Relaxed structures from a DFT study of Si(CH3)2 adsorbed on Cu(111)

They can include metastable forms and reference structures, such as a clean host or a free molecule. Learned potentials proposed many of the starting structures, and made any amorphous part.

A slab (C2Cu64H6Si), relaxed in rev-vdW-DF2 with the first 32 atoms held:
73
Lattice="10.2041 0 0 -5.102 8.837 0 0 0 22.5" pbc="T T F"
Cu 1.276 0.736 6
Cu 3.826 0.736 6
Cu 6.378 0.736 6
Cu 8.929 0.736 6
Cu 0 2.946 6
Cu 2.551 2.946 6
Cu 5.102 2.946 6
Cu 7.653 2.946 6
Cu -1.276 5.155 6
Cu 1.275 5.155 6
Cu 3.826 5.155 6
Cu 6.378 5.155 6
Cu -2.551 7.364 6
Cu 0 7.364 6
Cu 2.551 7.364 6
Cu 5.102 7.364 6
Cu 0 0 8.083
Cu 2.551 0 8.083
Cu 5.102 0 8.083
Cu 7.653 0 8.083
Cu -1.276 2.209 8.083
Cu 1.275 2.209 8.083
Cu 3.826 2.209 8.083
Cu 6.378 2.209 8.083
Cu -2.551 4.418 8.083
Cu 0 4.418 8.083
Cu 2.551 4.418 8.083
Cu 5.102 4.418 8.083
Cu -3.827 6.628 8.083
Cu -1.276 6.628 8.083
Cu 1.276 6.628 8.083
Cu 3.826 6.628 8.083
Cu 5.07 1.492 10.15
Cu 7.617 1.491 10.149
Cu -2.59 5.914 10.142
Cu 5.073 5.907 10.141
Cu -3.855 8.118 10.141
Cu 1.242 8.123 10.149
Cu -0.03 1.49 10.153
Cu 2.523 1.491 10.155
Cu -1.313 3.702 10.153
Cu 1.244 3.7 10.156
Cu 3.797 3.698 10.155
Cu 6.34 3.711 10.16
Cu -0.036 5.914 10.153
Cu 2.521 5.908 10.154
Cu -1.319 8.119 10.16
Cu 3.805 8.113 10.159
Cu 1.241 0.771 12.216
Cu 3.793 0.768 12.226
Cu 6.339 0.759 12.221
Cu 8.888 0.76 12.206
Cu -0.041 2.968 12.215
Cu 2.509 2.97 12.222
Cu 5.058 2.959 12.226
Cu 7.611 2.963 12.212
Cu -1.31 5.175 12.197
Cu 1.236 5.179 12.215
Cu 3.78 5.168 12.217
Cu -0.036 7.392 12.212
Cu 2.51 7.388 12.206
Cu 5.071 7.382 12.22
Cu 6.311 5.155 12.254
Cu -2.583 7.422 12.253
Si -3.56 6.476 14.157
H 4.505 7.724 14.789
H -1.462 5.255 14.885
C 5.342 7.237 15.307
C -2.308 5.75 15.38
H -2.818 5.017 16.029
H 4.937 6.442 15.956
H -1.919 6.558 16.023
H -4.368 7.984 15.951

A slab (C2Cu64H6Si), relaxed in rev-vdW-DF2 with the first 32 atoms held:
73
Lattice="10.2041 0 0 -5.102 8.837 0 0 0 22.5" pbc="T T F"
Cu 1.276 0.736 6
Cu 3.826 0.736 6
Cu 6.378 0.736 6
Cu 8.929 0.736 6
Cu 0 2.946 6
Cu 2.551 2.946 6
Cu 5.102 2.946 6
Cu 7.653 2.946 6
Cu -1.276 5.155 6
Cu 1.275 5.155 6
Cu 3.826 5.155 6
Cu 6.378 5.155 6
Cu -2.551 7.364 6
Cu 0 7.364 6
Cu 2.551 7.364 6
Cu 5.102 7.364 6
Cu 0 0 8.083
Cu 2.551 0 8.083
Cu 5.102 0 8.083
Cu 7.653 0 8.083
Cu -1.276 2.209 8.083
Cu 1.275 2.209 8.083
Cu 3.826 2.209 8.083
Cu 6.378 2.209 8.083
Cu -2.551 4.418 8.083
Cu 0 4.418 8.083
Cu 2.551 4.418 8.083
Cu 5.102 4.418 8.083
Cu -3.827 6.628 8.083
Cu -1.276 6.628 8.083
Cu 1.276 6.628 8.083
Cu 3.826 6.628 8.083
Cu 2.522 1.489 10.141
Cu 5.064 1.495 10.141
Cu -1.309 3.704 10.149
Cu 3.799 3.699 10.141
Cu -2.583 5.91 10.15
Cu -0.036 5.909 10.149
Cu -0.03 1.49 10.153
Cu 7.617 1.496 10.153
Cu 1.254 3.694 10.159
Cu 6.335 3.7 10.16
Cu 2.522 5.908 10.153
Cu 5.074 5.909 10.155
Cu -3.856 8.116 10.155
Cu -1.313 8.129 10.159
Cu 1.238 8.12 10.153
Cu 3.795 8.119 10.156
Cu 1.229 0.749 12.216
Cu 6.343 0.756 12.197
Cu 8.889 0.76 12.215
Cu -0.04 2.969 12.206
Cu 2.521 2.963 12.221
Cu 7.618 2.973 12.212
Cu -1.314 5.177 12.221
Cu 1.235 5.178 12.206
Cu 3.792 5.189 12.216
Cu 6.344 5.186 12.226
Cu -2.595 7.377 12.226
Cu -0.042 7.381 12.212
Cu 2.51 7.386 12.215
Cu 5.061 7.388 12.222
Cu 3.761 0.735 12.253
Cu 5.071 3.003 12.254
Si 4.107 2.046 14.158
H 1.963 3.284 14.793
H 6.21 0.831 14.88
C 2.803 2.8 15.31
C 5.362 1.32 15.377
H 4.856 0.581 16.021
H 2.401 2.002 15.958
H 5.747 2.125 16.024
H 3.293 3.549 15.955

A slab (C2Cu64H6Si), relaxed in rev-vdW-DF2 with the first 32 atoms held:
73
Lattice="10.2041 0 0 -5.102 8.837 0 0 0 22.5" pbc="T T F"
Cu 1.276 0.736 6
Cu 3.826 0.736 6
Cu 6.378 0.736 6
Cu 8.929 0.736 6
Cu 0 2.946 6
Cu 2.551 2.946 6
Cu 5.102 2.946 6
Cu 7.653 2.946 6
Cu -1.276 5.155 6
Cu 1.275 5.155 6
Cu 3.826 5.155 6
Cu 6.378 5.155 6
Cu -2.551 7.364 6
Cu 0 7.364 6
Cu 2.551 7.364 6
Cu 5.102 7.364 6
Cu 0 0 8.083
Cu 2.551 0 8.083
Cu 5.102 0 8.083
Cu 7.653 0 8.083
Cu -1.276 2.209 8.083
Cu 1.275 2.209 8.083
Cu 3.826 2.209 8.083
Cu 6.378 2.209 8.083
Cu -2.551 4.418 8.083
Cu 0 4.418 8.083
Cu 2.551 4.418 8.083
Cu 5.102 4.418 8.083
Cu -3.827 6.628 8.083
Cu -1.276 6.628 8.083
Cu 1.276 6.628 8.083
Cu 3.826 6.628 8.083
Cu 3.802 3.704 10.149
Cu 6.343 3.698 10.142
Cu -0.033 5.912 10.147
Cu 5.07 5.91 10.141
Cu -1.307 8.118 10.145
Cu -0.032 1.491 10.154
Cu 2.523 1.49 10.153
Cu 5.065 1.503 10.163
Cu 7.616 1.489 10.153
Cu -1.31 3.698 10.155
Cu 1.247 3.703 10.151
Cu -2.595 5.905 10.16
Cu 2.531 5.901 10.159
Cu -3.861 8.12 10.156
Cu 1.241 8.119 10.156
Cu 3.794 8.115 10.153
Cu 3.784 0.748 12.216
Cu 1.236 0.758 12.223
Cu 6.339 0.752 12.224
Cu 8.892 0.759 12.218
Cu -0.038 2.968 12.218
Cu 2.505 2.961 12.192
Cu 7.621 2.959 12.22
Cu -1.315 5.177 12.205
Cu 1.232 5.18 12.21
Cu 6.327 5.177 12.217
Cu -2.59 7.386 12.211
Cu -0.043 7.383 12.219
Cu 2.506 7.391 12.223
Cu 5.061 7.398 12.225
Cu 5.084 2.94 12.265
Cu 3.787 5.214 12.264
Si 4.81 4.28 14.164
H 7.01 5.415 14.798
H 2.642 3.183 14.886
C 6.148 4.973 15.315
C 3.509 3.638 15.383
H 3.975 2.886 16.043
H 6.511 4.156 15.962
H 3.159 4.472 16.014
H 5.694 5.743 15.961

A slab (C2Cu64H6Si), relaxed in rev-vdW-DF2 with the first 32 atoms held:
73
Lattice="10.2041 0 0 -5.102 8.837 0 0 0 22.5" pbc="T T F"
Cu 1.276 0.736 6
Cu 3.826 0.736 6
Cu 6.378 0.736 6
Cu 8.929 0.736 6
Cu 0 2.946 6
Cu 2.551 2.946 6
Cu 5.102 2.946 6
Cu 7.653 2.946 6
Cu -1.276 5.155 6
Cu 1.275 5.155 6
Cu 3.826 5.155 6
Cu 6.378 5.155 6
Cu -2.551 7.364 6
Cu 0 7.364 6
Cu 2.551 7.364 6
Cu 5.102 7.364 6
Cu 0 0 8.083
Cu 2.551 0 8.083
Cu 5.102 0 8.083
Cu 7.653 0 8.083
Cu -1.276 2.209 8.083
Cu 1.275 2.209 8.083
Cu 3.826 2.209 8.083
Cu 6.378 2.209 8.083
Cu -2.551 4.418 8.083
Cu 0 4.418 8.083
Cu 2.551 4.418 8.083
Cu 5.102 4.418 8.083
Cu -3.827 6.628 8.083
Cu -1.276 6.628 8.083
Cu 1.276 6.628 8.083
Cu 3.826 6.628 8.083
Cu -0.031 1.495 10.142
Cu 7.621 1.492 10.142
Cu -1.306 3.693 10.149
Cu 2.52 5.91 10.145
Cu 5.068 5.909 10.147
Cu 2.519 1.497 10.153
Cu 5.073 1.494 10.153
Cu 1.231 3.699 10.163
Cu 3.794 3.703 10.156
Cu 6.359 3.695 10.159
Cu -2.584 5.906 10.151
Cu -0.029 5.907 10.153
Cu -3.858 8.123 10.155
Cu -1.307 8.119 10.154
Cu 1.241 8.121 10.156
Cu 3.793 8.132 10.16
Cu 1.248 0.757 12.22
Cu 3.789 0.757 12.218
Cu 6.327 0.755 12.224
Cu 8.885 0.77 12.217
Cu 2.519 2.971 12.224
Cu 5.056 2.971 12.223
Cu -1.312 5.187 12.193
Cu 1.245 5.187 12.216
Cu 3.788 5.183 12.219
Cu 6.334 5.18 12.21
Cu -2.59 7.386 12.218
Cu -0.039 7.388 12.223
Cu 2.513 7.387 12.211
Cu 5.064 7.387 12.205
Cu -0.004 2.964 12.265
Cu 7.582 2.951 12.265
Si -1.303 2.547 14.165
H 8.999 0.073 14.794
H -1.414 4.974 14.886
C 8.953 1.039 15.314
C -1.379 3.995 15.384
H -0.367 1.126 15.968
H 8.054 1.052 15.952
H 7.93 3.889 16.019
H -0.492 3.962 16.039
